Relaxed point defects in CuGe64 (R-3m)

Each is one defect in a periodic cell, named by the atoms that it adds and removes. Nearby atoms may have rearranged, and its site needn't be the most stable one. Unless it was free, the lattice is the bulk crystal's, which may come from another functional.

One interstitial H atom (CuGe64H), relaxed in r2SCAN with the lattice free:
66
Lattice="-8.0523 4.649 6.583 -8.0523 -4.649 -6.583 0 -9.298 6.583" pbc="T T T"
Cu -8.055 -4.647 -6.462
H -8.055 -4.647 -4.91
Ge -8.055 -7.034 -3.676
Ge -10.123 -3.453 -3.676
Ge -5.987 -3.453 -3.676
Ge -8.055 -4.647 -3.048
Ge -8.055 -11.54 -0.453
Ge -8.055 -4.647 -0.507
Ge -14.025 -1.2 -0.453
Ge -2.086 -1.2 -0.453
Ge -10.074 -8.127 -0.399
Ge -6.036 -8.127 -0.399
Ge -12.079 -4.655 -0.399
Ge -4.031 -4.655 -0.399
Ge -10.06 -1.158 -0.399
Ge -6.051 -1.158 -0.399
Ge -8.055 -9.258 0.449
Ge -10.043 -5.794 0.396
Ge -6.068 -5.794 0.396
Ge -8.055 -2.352 0.396
Ge -12.049 -2.341 0.449
Ge -4.061 -2.341 0.449
Ge -12.08 -9.291 2.857
Ge -8.055 -9.305 2.913
Ge -4.03 -9.291 2.857
Ge -14.09 -5.81 2.857
Ge -10.06 -5.804 2.857
Ge -6.05 -5.804 2.857
Ge -2.02 -5.81 2.857
Ge -12.089 -2.317 2.913
Ge -8.055 -2.332 2.857
Ge -4.021 -2.317 2.913
Ge -10.065 1.161 2.857
Ge -6.045 1.161 2.857
Ge -10.091 -10.444 3.725
Ge -6.02 -10.444 3.725
Ge -12.074 -6.967 3.655
Ge -8.055 -6.967 3.701
Ge -4.036 -6.967 3.655
Ge -14.093 -3.511 3.725
Ge -10.065 -3.486 3.701
Ge -6.046 -3.486 3.701
Ge -2.017 -3.511 3.725
Ge -12.058 0.015 3.725
Ge -8.055 -0.006 3.655
Ge -4.053 0.015 3.725
Ge -12.041 -6.948 6.11
Ge -4.069 -6.948 6.11
Ge -8.055 -0.044 6.11
Ge -8.055 -6.965 6.168
Ge -10.063 -3.487 6.168
Ge -6.047 -3.487 6.168
Ge -14.013 -8.086 7.014
Ge -10.064 -8.131 6.98
Ge -6.047 -8.131 6.98
Ge -2.098 -8.086 7.014
Ge -12.077 -4.644 6.98
Ge -8.055 -4.647 7.007
Ge -4.033 -4.644 6.98
Ge -10.068 -1.165 6.98
Ge -6.042 -1.165 6.98
Ge -8.055 2.232 7.014
Ge -8.055 -4.647 9.48
Ge -10.086 -5.819 10.259
Ge -6.025 -5.819 10.259
Ge -8.055 -2.302 10.259

One interstitial C atom (CCuGe64), relaxed in r2SCAN with the lattice free:
66
Lattice="-8.0317 4.5877 6.5785 -8.1748 -4.7197 -6.6605 -0.0427 -9.2495 6.5785" pbc="T T T"
Cu -8.117 -4.686 -5.862
C -8.753 -5.053 -4.013
Ge -8.493 -7.009 -3.941
Ge -10.317 -3.85 -3.941
Ge -5.776 -3.334 -3.73
Ge -7.617 -4.397 -2.663
Ge -8.237 -11.65 -0.496
Ge -10.235 -8.223 -0.479
Ge -6.203 -8.147 -0.508
Ge -12.239 -4.752 -0.479
Ge -14.208 -1.308 -0.496
Ge -10.157 -1.298 -0.508
Ge -2.095 -1.209 -0.515
Ge -4.086 -4.678 -0.427
Ge -6.095 -1.199 -0.427
Ge -8.119 -4.687 -0.338
Ge -10.198 -5.887 0.314
Ge -8.197 -9.337 0.359
Ge -6.103 -5.859 0.398
Ge -12.185 -2.43 0.359
Ge -8.125 -2.355 0.398
Ge -4.09 -2.361 0.403
Ge -12.185 -9.441 2.799
Ge -8.183 -9.392 2.828
Ge -4.086 -9.232 2.783
Ge -10.181 -5.878 2.79
Ge -6.155 -5.869 2.842
Ge -14.269 -5.831 2.799
Ge -2.061 -5.813 2.849
Ge -12.226 -2.39 2.828
Ge -8.161 -2.395 2.842
Ge -10.038 1.078 2.783
Ge -6.066 1.122 2.849
Ge -4.16 -2.401 2.878
Ge -10.147 -10.716 3.596
Ge -12.216 -7.053 3.566
Ge -8.178 -7.054 3.638
Ge -4.099 -6.939 3.604
Ge -10.198 -3.555 3.638
Ge -14.354 -3.429 3.596
Ge -8.059 -0.079 3.604
Ge -6.067 -10.326 3.69
Ge -6.166 -3.56 3.685
Ge -2.153 -3.538 3.724
Ge -11.977 -0.091 3.69
Ge -4.141 -0.095 3.724
Ge -12.152 -7.016 6.031
Ge -4.179 -6.924 6.043
Ge -8.086 -0.157 6.043
Ge -8.16 -7.015 6.108
Ge -10.156 -3.559 6.108
Ge -6.11 -3.527 6.156
Ge -10.17 -8.212 6.891
Ge -2.217 -8.086 6.864
Ge -12.197 -4.701 6.891
Ge -8.112 2.123 6.864
Ge -14.132 -8.158 6.955
Ge -6.134 -8.127 6.957
Ge -8.135 -4.696 6.952
Ge -4.088 -4.656 6.99
Ge -10.105 -1.248 6.957
Ge -6.077 -1.212 6.99
Ge -8.095 -4.673 9.424
Ge -10.127 -5.846 10.183
Ge -6.079 -5.811 10.27
Ge -8.073 -2.358 10.27

One interstitial O atom (CuGe64O), relaxed in r2SCAN with the lattice free:
66
Lattice="-8.0549 4.7129 6.6043 -8.0549 -4.7129 -6.6043 0 -9.3483 6.5497" pbc="T T T"
Cu -8.058 -4.891 -5.948
Ge -8.058 -7.434 -3.971
O -8.058 -5.615 -4.021
Ge -10.16 -3.331 -3.681
Ge -5.956 -3.331 -3.681
Ge -8.058 -4.237 -2.829
Ge -8.058 -11.682 -0.462
Ge -10.067 -8.198 -0.454
Ge -6.049 -8.198 -0.454
Ge -14.089 -1.221 -0.451
Ge -2.027 -1.221 -0.451
Ge -12.093 -4.675 -0.437
Ge -8.058 -4.702 -0.43
Ge -4.022 -4.675 -0.437
Ge -10.08 -1.145 -0.418
Ge -6.036 -1.145 -0.418
Ge -8.058 -2.35 0.343
Ge -8.058 -9.349 0.389
Ge -10.085 -5.859 0.363
Ge -6.03 -5.859 0.363
Ge -12.075 -2.345 0.408
Ge -4.04 -2.345 0.408
Ge -12.122 -9.301 2.813
Ge -3.994 -9.301 2.813
Ge -14.107 -5.85 2.833
Ge -2.008 -5.85 2.833
Ge -10.078 -5.817 2.832
Ge -6.038 -5.817 2.832
Ge -8.058 -2.354 2.793
Ge -8.058 -9.296 2.852
Ge -12.099 -2.295 2.868
Ge -4.017 -2.295 2.868
Ge -10.08 1.202 2.864
Ge -6.036 1.202 2.864
Ge -12.097 -6.99 3.63
Ge -4.019 -6.99 3.63
Ge -8.058 -0.027 3.563
Ge -10.118 -10.386 3.674
Ge -5.997 -10.386 3.674
Ge -8.058 -6.966 3.663
Ge -14.067 -3.538 3.685
Ge -10.079 -3.48 3.658
Ge -6.036 -3.48 3.658
Ge -2.048 -3.538 3.685
Ge -12.089 0.047 3.707
Ge -4.026 0.047 3.707
Ge -8.058 -0.192 5.988
Ge -12.066 -6.996 6.096
Ge -8.058 -6.986 6.132
Ge -4.049 -6.996 6.096
Ge -10.08 -3.51 6.128
Ge -6.035 -3.51 6.128
Ge -8.058 2.079 6.794
Ge -10.068 -8.163 6.952
Ge -6.047 -8.163 6.952
Ge -14.066 -8.134 6.993
Ge -2.049 -8.134 6.993
Ge -12.093 -4.666 6.951
Ge -8.058 -4.656 6.959
Ge -4.023 -4.666 6.951
Ge -10.089 -1.186 6.963
Ge -6.027 -1.186 6.963
Ge -8.058 -4.636 9.43
Ge -10.065 -5.804 10.239
Ge -6.051 -5.804 10.239
Ge -8.058 -2.31 10.271

One interstitial He atom (CuGe64He), relaxed in r2SCAN with the lattice free:
66
Lattice="-8.0708 4.6597 6.5894 -8.0688 -4.6583 -6.5879 0.0002 -9.317 6.5879" pbc="T T T"
Cu -8.068 -4.651 -6.57
Ge -8.053 -7.001 -3.697
Ge -10.082 -3.488 -3.663
Ge -6.025 -3.489 -3.697
Ge -8.049 -4.662 -2.906
Ge -8.04 -11.551 -0.432
Ge -10.076 -8.15 -0.414
Ge -6.032 -8.148 -0.414
Ge -12.087 -4.663 -0.411
Ge -8.054 -4.659 -0.436
Ge -4.021 -4.665 -0.414
Ge -14.036 -1.205 -0.434
Ge -10.067 -1.164 -0.411
Ge -6.041 -1.162 -0.414
Ge -2.078 -1.225 -0.432
Ge -10.065 -5.821 0.397
Ge -6.044 -5.819 0.392
Ge -8.053 -2.336 0.397
Ge -8.052 -9.263 0.457
Ge -12.047 -2.353 0.455
Ge -4.066 -2.359 0.457
Ge -12.084 -9.321 2.866
Ge -8.054 -9.314 2.916
Ge -4.029 -9.325 2.858
Ge -14.083 -5.804 2.855
Ge -10.063 -5.818 2.864
Ge -6.067 -5.806 2.856
Ge -2 -5.811 2.858
Ge -12.085 -2.332 2.915
Ge -8.055 -2.34 2.864
Ge -4.023 -2.332 2.916
Ge -10.077 1.135 2.855
Ge -6.032 1.162 2.866
Ge -4.059 -6.965 3.644
Ge -10.077 -10.474 3.716
Ge -6.032 -10.48 3.708
Ge -12.079 -6.986 3.661
Ge -8.06 -6.98 3.709
Ge -14.105 -3.495 3.712
Ge -10.064 -3.499 3.711
Ge -6.047 -3.493 3.709
Ge -2.001 -3.499 3.708
Ge -12.088 -0.001 3.712
Ge -8.051 -0.01 3.661
Ge -4.03 0.001 3.716
He -2.003 -8.152 4.539
Ge -12.04 -6.961 6.12
Ge -4.076 -6.956 6.125
Ge -8.054 -0.056 6.12
Ge -8.055 -6.981 6.175
Ge -10.066 -3.497 6.179
Ge -6.044 -3.497 6.175
Ge -10.065 -8.156 6.983
Ge -6.047 -8.152 6.99
Ge -14.026 -8.102 7.013
Ge -12.089 -4.653 6.987
Ge -8.052 -4.66 7.009
Ge -4.026 -4.651 6.99
Ge -10.076 -1.167 6.987
Ge -6.031 -1.169 6.983
Ge -8.058 2.234 7.013
Ge -2.089 -8.103 7.063
Ge -8.047 -4.663 9.478
Ge -10.081 -5.872 10.256
Ge -6.026 -5.83 10.272
Ge -8.017 -2.297 10.256

One interstitial B atom (BCuGe64), relaxed in r2SCAN with the lattice free:
66
Lattice="-8.1477 4.7238 6.6595 -8.0314 -4.628 -6.5837 0.0237 -9.2789 6.5707" pbc="T T T"
Cu -8.649 -4.998 -5.139
Ge -7.961 -6.965 -3.744
Ge -10.079 -3.433 -3.71
Ge -6.04 -3.338 -3.465
Ge -8.015 -4.615 -2.744
Ge -13.815 -1.161 -0.62
Ge -8.209 -11.35 -0.475
Ge -5.968 -8.114 -0.475
Ge -10.071 -8.034 -0.474
Ge -3.989 -4.632 -0.473
Ge -1.98 -1.153 -0.511
Ge -12.086 -4.638 -0.426
Ge -9.991 -1.142 -0.438
Ge -6.015 -1.111 -0.382
Ge -8.075 -4.659 -0.315
Ge -8.052 -9.099 0.366
Ge -10.108 -5.774 0.431
Ge -5.993 -5.795 0.376
Ge -11.96 -2.35 0.384
Ge -8.01 -2.307 0.419
Ge -3.982 -2.303 0.358
Ge -6.888 -12.83 0.879
Ge -3.962 -9.272 2.801
Ge -12.022 -9.235 2.777
Ge -8 -9.203 2.842
Ge -6.011 -5.763 2.84
Ge -1.968 -5.799 2.827
Ge -3.993 -2.294 2.831
Ge -6.081 1.16 2.849
Ge -14.087 -5.724 2.879
Ge -10.072 -5.73 2.876
Ge -8.06 -2.272 2.884
Ge -12.093 -2.215 2.857
Ge -10.093 1.236 2.869
Ge -12.059 -6.924 3.638
Ge -3.999 -6.946 3.632
Ge -1.971 -3.464 3.642
Ge -10.008 -10.378 3.656
Ge -8.042 -6.888 3.686
Ge -14.081 -3.395 3.71
Ge -10.094 -3.405 3.713
Ge -6.024 -3.434 3.671
Ge -8.098 0.047 3.716
Ge -4.05 0.023 3.685
Ge -12.127 0.121 3.711
Ge -5.975 -10.299 3.758
Ge -12.074 -7.094 6.082
Ge -4.148 -6.927 6.098
Ge -6.063 -3.425 6.144
Ge -8.062 -6.891 6.159
Ge -10.155 -3.468 6.189
Ge -8.12 0.057 6.189
B -13.465 -8.514 6.433
Ge -2.121 -8.018 6.879
Ge -4.036 -4.602 6.909
Ge -7.918 2.448 6.91
Ge -10.022 -8.1 6.965
Ge -6.096 -8.09 6.983
Ge -12.177 -4.719 6.985
Ge -8.084 -4.566 6.994
Ge -10.147 -1.116 7.016
Ge -6.092 -1.111 6.991
Ge -8.042 -4.554 9.472
Ge -5.995 -5.794 10.125
Ge -10.073 -5.709 10.256
Ge -8.082 -2.215 10.317

One interstitial F atom (CuFGe64), relaxed in r2SCAN with the lattice free:
66
Lattice="-8.0553 4.6507 6.5804 -8.0599 -4.6556 -6.5826 -0.0019 -9.3078 6.5826" pbc="T T T"
Ge -8.086 -6.985 -3.69
Ge -10.091 -3.482 -3.685
Ge -6.055 -3.467 -3.69
Ge -8.065 -4.652 -2.895
Ge -8.056 -11.532 -0.422
Ge -10.091 -8.136 -0.403
Ge -6.055 -8.138 -0.399
Ge -12.127 -4.695 -0.442
Ge -8.066 -4.651 -0.433
Ge -4.041 -4.649 -0.399
Ge -13.968 -1.244 -0.379
Ge -6.06 -1.156 -0.403
Ge -2.102 -1.22 -0.422
Ge -10.058 -1.113 -0.442
Ge -10.087 -5.809 0.404
Ge -6.062 -5.808 0.4
Ge -8.073 -2.322 0.404
Ge -8.076 -9.247 0.46
Ge -11.899 -2.438 0.521
Ge -4.091 -2.345 0.46
F -10.167 -3.438 1.203
Ge -12.112 -9.31 2.865
Ge -8.066 -9.297 2.913
Ge -4.05 -9.305 2.869
Ge -14.108 -5.802 2.862
Ge -10.08 -5.817 2.879
Ge -6.07 -5.803 2.87
Ge -2.028 -5.802 2.869
Ge -8.063 -2.324 2.879
Ge -4.042 -2.328 2.913
Ge -10.09 1.157 2.862
Ge -6.054 1.182 2.865
Ge -12.121 -2.31 2.965
Ge -10.094 -10.45 3.692
Ge -6.049 -10.458 3.72
Ge -12.095 -6.982 3.669
Ge -8.076 -6.97 3.717
Ge -4.048 -6.971 3.667
Ge -14.133 -3.487 3.723
Ge -10.08 -3.488 3.719
Ge -6.063 -3.483 3.717
Ge -2.029 -3.495 3.72
Ge -12.108 0.021 3.723
Ge -8.062 0.003 3.669
Ge -4.058 0.005 3.692
Ge -4.07 -6.958 6.128
Ge -12.071 -6.947 6.126
Ge -8.08 -0.035 6.126
Ge -8.06 -6.96 6.181
Ge -10.071 -3.494 6.181
Ge -6.063 -3.502 6.181
Ge -14.04 -8.115 7.011
Ge -10.079 -8.119 6.976
Ge -6.052 -8.139 6.986
Ge -2.077 -8.109 7.01
Ge -4.039 -4.651 6.986
Ge -12.094 -4.642 6.991
Ge -8.07 -4.649 7.024
Ge -10.088 -1.168 6.991
Ge -6.07 -1.174 6.976
Ge -8.053 2.254 7.011
Ge -8.062 -4.654 9.491
Ge -10.097 -5.826 10.27
Ge -6.047 -5.817 10.31
Ge -8.064 -2.305 10.27
Cu -8.029 -4.672 12.956
